Relaxed structures: CaFI on WSeTe

In the stack, the two sheets are strained by up to about 3% to share a cell.

The stack (Ca22F22I22Se18Te18W18), relaxed in r2SCAN+rVV10:
120
Lattice="8.9815 0 0 3.7228 19.8827 0 0 0 27.2149" pbc="T T F"
Se 7.054 0.369 6.987
Se 1.272 1.474 6.985
Se 4.474 2.577 6.982
Se 7.676 3.683 6.981
Se 1.897 4.79 6.983
Se 5.097 5.896 6.986
Se 8.298 7.001 6.988
Se 2.517 8.104 6.991
Se 5.719 9.205 6.992
Se 8.92 10.303 6.988
Se 3.138 11.407 6.983
Se 6.336 12.517 6.98
Se 9.535 13.627 6.978
Se 3.756 14.734 6.979
Se 6.958 15.839 6.984
Se 10.161 16.941 6.989
Se 4.381 18.042 6.99
Se 7.579 19.145 6.989
W 3.196 1.103 8.61
W 6.396 2.213 8.61
W 9.597 3.318 8.609
W 3.82 4.418 8.609
W 7.023 5.521 8.609
W 1.241 6.627 8.613
W 4.44 7.733 8.618
W 7.64 8.837 8.621
W 10.841 9.942 8.621
W 5.061 11.045 8.614
W 8.262 12.145 8.603
W 2.482 13.25 8.599
W 5.681 14.362 8.603
W 8.88 15.469 8.611
W 12.081 16.571 8.617
W 6.301 17.674 8.62
W 9.501 18.777 8.618
W 12.7 19.88 8.613
Te 7.052 0.376 10.482
Te 1.267 1.477 10.477
Te 4.467 2.577 10.482
Te 7.674 3.682 10.487
Te 1.901 4.787 10.485
Te 5.103 5.887 10.482
Te 8.299 6.99 10.486
Te 2.514 8.099 10.493
Te 5.713 9.207 10.497
Te 8.915 10.314 10.497
Te 3.139 11.422 10.488
Te 6.343 12.525 10.472
Te 9.541 13.621 10.464
Te 3.755 14.719 10.472
Te 6.954 15.826 10.487
Te 10.158 16.935 10.497
Te 4.378 18.043 10.497
Te 7.578 19.152 10.492
I 2.127 1.07 14.413
I 5.727 2.881 14.402
I 9.316 4.689 14.398
I 3.935 6.5 14.403
I 7.547 8.308 14.4
I 2.166 10.108 14.397
I 5.765 11.909 14.416
I 9.376 13.728 14.429
I 4.007 15.544 14.416
I 7.609 17.343 14.402
I 11.215 19.142 14.408
Ca 4.8 0.168 16.055
Ca 8.404 1.978 16.054
Ca 3.027 3.786 16.054
Ca 6.632 5.591 16.053
Ca 10.236 7.401 16.052
Ca 4.859 9.207 16.053
Ca 8.465 11.012 16.054
Ca 3.087 12.822 16.056
Ca 6.693 14.631 16.057
Ca 10.297 16.437 16.056
Ca 4.92 18.245 16.056
F 0.311 0.17 17.296
F 6.603 1.073 17.296
F 3.915 1.98 17.297
F 1.228 2.884 17.295
F 7.517 3.787 17.297
F 4.831 4.687 17.296
F 2.141 5.59 17.297
F 8.436 6.492 17.295
F 5.745 7.4 17.296
F 3.059 8.304 17.296
F 9.35 9.207 17.296
F 6.663 10.11 17.297
F 3.971 11.013 17.297
F 10.266 11.918 17.298
F 7.579 12.824 17.298
F 4.887 13.728 17.297
F 11.183 14.629 17.299
F 8.493 15.534 17.299
F 5.808 16.433 17.298
F 12.097 17.342 17.3
F 9.411 18.244 17.297
F 6.722 19.148 17.298
Ca 2.113 1.072 18.549
Ca 5.717 2.882 18.55
Ca 3.945 6.495 18.549
Ca 7.549 8.305 18.549
Ca 2.171 10.109 18.55
Ca 5.775 11.919 18.548
Ca 9.378 13.727 18.549
Ca 4.001 15.532 18.549
Ca 7.607 17.341 18.55
Ca 11.212 19.148 18.549
Ca 9.323 4.688 18.55
I 4.8 0.17 20.191
I 8.405 1.977 20.19
I 3.028 3.784 20.192
I 6.633 5.593 20.191
I 10.237 7.399 20.19
I 4.859 9.207 20.19
I 8.464 11.014 20.19
I 3.086 12.822 20.191
I 6.691 14.63 20.191
I 10.295 16.438 20.191
I 4.919 18.245 20.19
